Relaxed surfaces of CuSnPTe (R3m)

Miller indices refer to the conventional cell with roughly a = 4.2 Å, c = 20.4 Å. A slab's termination, or an adsorbate's site, needn't be the most stable one. Unless it was free, the lattice is the bulk crystal's, which may come from another functional.

A (01-12) slab (5 Cu, 5 P, 5 Sn and 5 Te atoms), relaxed in r2SCAN+rVV10 with the first 8 atoms held:
20
Lattice="4.1528 0 0 0 7.2115 0 0 0 28.7683" pbc="T T F"
P 0 6.943 11.321
Te 2.076 3.711 11.453
Sn 0 7.115 13.924
Cu 2.076 3.657 13.976
P 2.076 5.747 14.713
Te 0 2.516 14.845
Sn 2.076 5.919 17.315
Cu 0 2.462 17.368
Sn 0 1.927 6.769
Cu 2.076 5.974 7.812
Te 0 4.6 7.935
P 2.076 0.942 8.059
Sn 2.076 1.087 10.546
Cu 0 4.85 10.479
P 0 4.59 18.056
Te 2.076 1.339 18.298
Sn 0 4.645 20.677
Cu 2.076 1.237 20.843
P 2.076 3.402 21.441
Te 0 0.029 21.706

A (0001) slab (2 Cu, 2 P, 2 Sn and 2 Te atoms), relaxed in r2SCAN+rVV10 with the first 4 atoms held:
8
Lattice="4.1528 0 0 -2.0764 3.5964 0 0 0 25.6666" pbc="T T F"
Te 2.076 1.199 10.937
Cu 0 2.398 11.725
P 0 2.398 13.941
Sn 0 0 14.968
P 0 0 7.128
Sn 2.076 1.199 8.145
Cu 2.076 1.199 17.655
Te 0 0 17.804

A (10-14) slab (10 Cu, 10 P, 10 Sn and 10 Te atoms), relaxed in r2SCAN+rVV10 with the first 20 atoms held:
40
Lattice="8.3055 0 0 0 8.3217 0 0 0 28.9765" pbc="T T F"
Te 0 2.148 11.513
Te 4.153 2.148 11.513
P 0 5.984 11.742
P 4.153 5.984 11.742
Cu 0 4.173 13.019
Cu 4.153 4.173 13.019
Sn 0 8.205 13.109
Sn 4.153 8.205 13.109
Te 2.076 4.22 14.452
Te 6.229 4.22 14.452
P 2.076 8.057 14.681
P 6.229 8.057 14.681
Sn 2.076 1.956 16.049
Sn 6.229 1.956 16.049
Cu 2.076 6.246 15.958
Cu 6.229 6.246 15.958
Te 0 6.293 17.392
Te 4.153 6.293 17.392
P 0 1.807 17.62
P 4.153 1.807 17.62
Sn 0.001 3.174 7.647
Sn 4.149 2.917 7.798
Te 2.213 8.248 8.357
Te 6.094 8.245 8.363
P 2.082 4.105 8.846
P 6.221 4.102 8.84
Cu 0.001 0.898 9.065
Cu 2.104 2.058 9.911
Cu 6.201 2.058 9.91
Sn 2.088 6.216 10.214
Sn 6.218 6.207 10.214
Cu 4.272 0.049 19.009
Cu 8.187 0.048 19.009
Sn 4.182 3.964 19.017
Sn 8.277 3.964 19.017
Cu 6.23 1.66 19.945
Te 2.078 0.811 20.346
P 2.077 3.337 20.465
P 6.229 3.783 20.495
Te 6.23 7.616 20.497

A (11-26) slab (7 Cu, 7 P, 7 Sn and 7 Te atoms), relaxed in r2SCAN+rVV10 with the first 12 atoms held:
28
Lattice="7.1928 0 0 2.3976 7.9688 0 0 0 25.5303" pbc="T T F"
P 2.398 7.726 10.684
Te 8.392 4.08 10.891
Sn 4.795 0.634 11.22
Cu 5.994 4.753 11.302
P 5.994 6.644 12.456
Te 4.795 2.998 12.663
Sn 3.596 7.521 12.992
Cu 2.398 3.67 13.074
P 2.398 5.562 14.229
Te 1.199 1.916 14.435
Cu 5.994 2.588 14.846
Sn 7.193 6.438 14.764
P 7.008 1.389 7.227
Te 8.648 6.931 7.258
Sn 4.655 2.597 7.367
Cu 6.377 6.844 8.343
P 3.53 0.919 9.046
Te 4.835 4.992 9.015
Sn 1.101 1.668 9.418
Cu 2.409 5.883 9.425
P 5.996 4.58 15.942
Te 4.618 0.84 16.229
Sn 3.591 5.341 16.523
Cu 7.033 1.146 16.758
Cu 2.242 1.596 16.842
P 2.557 3.566 17.912
Sn 7.246 3.512 18.021
Te 3.607 7.558 18.172

A (01-12) slab (3 Cu, 3 P, 3 Sn and 3 Te atoms), relaxed in r2SCAN with the first 4 atoms held:
12
Lattice="4.1731 0 0 0 7.2415 0 0 0 22.0216" pbc="T T F"
Sn 2.087 1.098 10.548
Cu 0 4.874 10.603
P 0 6.969 11.342
Te 2.087 3.72 11.473
Sn 0 1.971 6.786
Cu 2.087 5.994 7.84
P 2.087 0.946 8.036
Te 0 4.601 8.041
Sn 0 7.016 13.922
Cu 2.087 3.619 14.032
P 2.087 5.762 14.679
Te 0 2.399 14.878

A (01-12) slab (3 Cu, 3 P, 3 Sn and 3 Te atoms), relaxed in r2SCAN with the first 6 atoms held:
12
Lattice="4.1731 0 0 0 7.2415 0 0 0 22.0216" pbc="T T F"
Sn 0 1.971 5.536
Cu 2.087 5.994 6.59
P 2.087 0.946 6.786
Te 0 4.601 6.791
Sn 2.087 1.098 9.298
Cu 0 4.874 9.353
P 0 7.009 10.071
Te 2.087 3.754 10.315
Sn 0 7.029 12.655
Cu 2.087 3.613 12.856
P 2.087 5.778 13.426
Te 0 2.384 13.686

A (01-12) slab (3 Cu, 3 P, 3 Sn and 3 Te atoms), relaxed in r2SCAN with the first 6 atoms held:
12
Lattice="4.1731 0 0 0 7.2415 0 0 0 22.0216" pbc="T T F"
Te 0 2.399 5.893
P 2.087 5.762 6.093
Cu 2.087 3.619 6.74
Sn 0 7.016 6.85
Te 2.087 3.72 9.298
P 0 6.969 9.429
Sn 2.087 1.047 10.223
Cu 0 4.859 10.247
P 2.087 0.906 12.735
Te 0 4.564 12.786
Cu 2.087 5.957 12.945
Sn 0 1.912 13.996

A (01-12) slab with H added as an adsorbate (6 Cu, 1 H, 6 P, 6 Sn and 6 Te atoms), relaxed in r2SCAN with the first 12 atoms held:
25
Lattice="-8.3463 0 0 -4.1731 -7.2415 0 0 0 22.0216" pbc="T T F"
Sn -8.346 -5.27 5.536
Sn -4.173 -5.27 5.536
Cu -6.26 -1.247 6.59
Cu -2.087 -1.247 6.59
P -10.433 -6.295 6.786
P -6.26 -6.295 6.786
Te -8.346 -2.641 6.791
Te -4.173 -2.641 6.791
Sn -10.433 -6.144 9.298
Sn -6.26 -6.144 9.298
Cu -8.346 -2.368 9.353
Cu -4.173 -2.368 9.353
P -8.352 -0.234 10.097
P -4.167 -0.234 10.097
Te -6.26 -3.499 10.314
Te -2.087 -3.533 10.302
Sn -8.251 -0.081 12.663
Sn -4.268 -0.081 12.663
Cu -2.087 -3.597 12.873
Cu -6.26 -3.514 12.861
P -2.087 -1.375 13.328
P -6.26 -1.374 13.556
Te -8.33 -4.754 13.748
Te -4.189 -4.754 13.748
H -2.087 -1.002 14.697
